Relaxed point defects in Sn3O2F2 (Cmc21)

Each is one defect in a periodic cell, named by the atoms that it adds and removes. Nearby atoms may have rearranged, and its site needn't be the most stable one. Unless it was free, the lattice is the bulk crystal's, which may come from another functional.

One interstitial H atom (F16HO16Sn24, charge +1), relaxed in HSE06:
57
Lattice="0 0 10.6927 9.05 2.4953 5.3463 0 9.9812 5.3463" pbc="T T T"
H 2.281 1.392 2.007
O 1.744 0.726 2.478
F 5.233 2.014 3.514
Sn 2.814 1.252 4.511
O 7.668 2.344 5.37
O 1.301 4.875 5.399
F 5.312 2.899 6.223
F 3.704 5.461 6.253
Sn 8.917 3.694 6.596
Sn 6.365 6.297 6.928
Sn 2.613 3.816 6.95
Sn 2.684 8.879 6.954
O 7.966 2.497 8.062
O 1.306 5.11 8.074
O 7.698 7.588 8.061
F 5.414 1.993 8.848
F 3.722 4.483 8.917
F 5.284 7.008 8.891
F 3.739 9.537 8.965
Sn 9.043 6.332 9.374
Sn 2.618 1.12 9.501
Sn 6.431 3.622 9.636
Sn 2.644 6.172 9.56
Sn 6.397 8.634 9.606
O 1.299 4.929 10.746
O 7.701 7.335 10.737
O 1.326 9.878 10.651
O 7.704 2.261 10.765
F 5.327 2.939 11.516
F 3.74 5.486 11.567
F 5.294 7.935 11.582
F 3.763 10.35 11.687
Sn 9.015 3.602 12.06
Sn 9.014 8.606 12.051
Sn 2.594 3.914 12.253
Sn 6.385 6.276 12.254
Sn 2.611 8.7 12.284
Sn 6.467 11.246 12.269
O 7.689 2.564 13.419
O 1.293 5.162 13.406
O 7.71 7.54 13.415
O 1.293 10.032 13.368
F 3.686 4.52 14.231
F 5.287 6.974 14.237
F 3.668 9.377 14.225
Sn 9.045 6.331 14.74
Sn 6.355 3.639 14.922
Sn 6.384 8.603 14.923
Sn 9.014 11.208 14.859
Sn 2.618 6.166 14.975
O 7.693 7.346 16.093
O 1.268 9.901 16.077
F 3.824 10.393 16.798
F 5.246 7.937 16.896
Sn 8.985 8.639 17.396
Sn 6.365 11.239 17.64
Sn 9.021 11.291 20.08

One interstitial H atom (F16HO16Sn24, atomic moments summing to 0.5 μB), relaxed in HSE06:
57
Lattice="0 0 10.6927 9.05 2.4953 5.3463 0 9.9812 5.3463" pbc="T T T"
H 2.309 1.432 1.985
O 1.743 0.805 2.474
F 5.225 1.985 3.485
Sn 2.797 1.239 4.514
O 7.631 2.342 5.35
O 1.299 4.894 5.417
F 5.285 2.9 6.207
F 3.704 5.481 6.269
Sn 8.886 3.69 6.602
Sn 6.382 6.305 6.895
Sn 2.612 3.838 6.972
Sn 2.542 8.854 7.003
O 7.916 2.479 8.04
O 1.311 5.155 8.085
O 7.699 7.55 8.075
F 5.404 1.992 8.85
F 3.702 4.51 8.937
F 5.276 6.984 8.896
F 3.708 9.528 8.986
Sn 0.007 3.881 9.41
Sn 9.049 6.321 9.395
Sn 2.616 1.077 9.532
Sn 0.045 8.597 9.475
Sn 6.525 3.605 9.566
Sn 2.643 6.216 9.563
Sn 6.4 8.616 9.585
O 7.75 2.287 10.729
O 7.704 7.346 10.741
O 1.35 9.838 10.671
O 1.314 4.979 10.76
F 5.36 2.958 11.5
F 3.757 5.522 11.596
F 5.305 7.936 11.592
F 3.754 10.348 11.714
Sn 9.033 3.557 12.039
Sn 9.013 8.64 12.049
Sn 2.609 3.933 12.236
Sn 6.401 6.281 12.269
Sn 2.605 8.675 12.276
Sn 6.442 11.244 12.252
O 7.688 2.522 13.397
O 1.302 5.124 13.429
O 7.723 7.561 13.413
O 1.284 9.967 13.385
F 3.66 9.348 14.233
F 3.694 4.508 14.252
F 5.321 6.951 14.258
Sn 6.341 3.612 14.877
Sn 6.391 8.641 14.924
Sn 2.615 6.171 14.97
O 7.712 7.395 16.099
O 1.21 9.897 16.095
F 3.755 10.401 16.798
F 5.3 7.968 16.913
Sn 8.992 8.685 17.433
Sn 6.387 11.242 17.555
Sn 8.995 11.256 20.086

One interstitial H atom (F16HO16Sn24, charge -1), loosely relaxed in HSE06:
57
Lattice="0 0 10.6927 9.05 2.4953 5.3463 0 9.9812 5.3463" pbc="T T T"
F 5.35 1.94 3.634
Sn 0.07 3.853 4.038
Sn 2.656 1.192 4.146
O 1.393 5.016 5.338
O 7.737 2.351 5.393
F 3.95 5.537 5.673
F 5.38 3.01 6.272
Sn 0.003 1.133 6.686
Sn 9.048 3.629 6.676
Sn 0.024 6.128 6.707
Sn 2.809 3.974 6.752
Sn 2.65 8.793 6.838
Sn 6.371 6.283 6.932
H 3.765 5.187 7.897
O 1.26 4.978 8.025
O 1.326 10.048 7.974
O 7.735 2.581 8.073
O 7.706 7.542 8.076
F 3.725 9.479 8.783
F 5.322 1.974 8.938
F 5.365 6.965 9.068
Sn 0.012 8.819 9.348
Sn 2.724 6.013 9.393
Sn 2.649 1.146 9.47
Sn 6.385 3.634 9.614
Sn 6.479 8.646 9.561
F 3.627 4.146 9.94
O 1.303 9.934 10.645
O 7.712 2.348 10.741
O 1.232 4.911 10.692
O 7.78 7.399 10.757
F 3.731 10.484 11.453
F 5.376 8.064 11.635
F 5.382 2.994 11.693
F 3.558 5.707 11.962
Sn 2.678 3.825 12.059
Sn 2.663 8.789 12.137
Sn 6.38 6.343 12.243
Sn 6.434 11.291 12.253
O 1.322 10.017 13.325
O 7.742 2.56 13.417
O 1.254 5.013 13.352
O 7.698 7.578 13.43
F 3.758 9.479 14.102
F 3.669 4.336 14.165
F 5.307 6.988 14.246
Sn 2.713 6.147 14.667
Sn 9.03 6.297 14.714
Sn 0.019 8.795 14.701
Sn 6.42 3.629 14.915
Sn 6.426 8.622 14.934
O 1.331 9.885 16.004
O 7.656 7.307 16.098
F 3.757 10.415 16.789
F 5.317 7.99 17.047
Sn 9.038 8.582 17.371
Sn 6.438 11.264 17.61
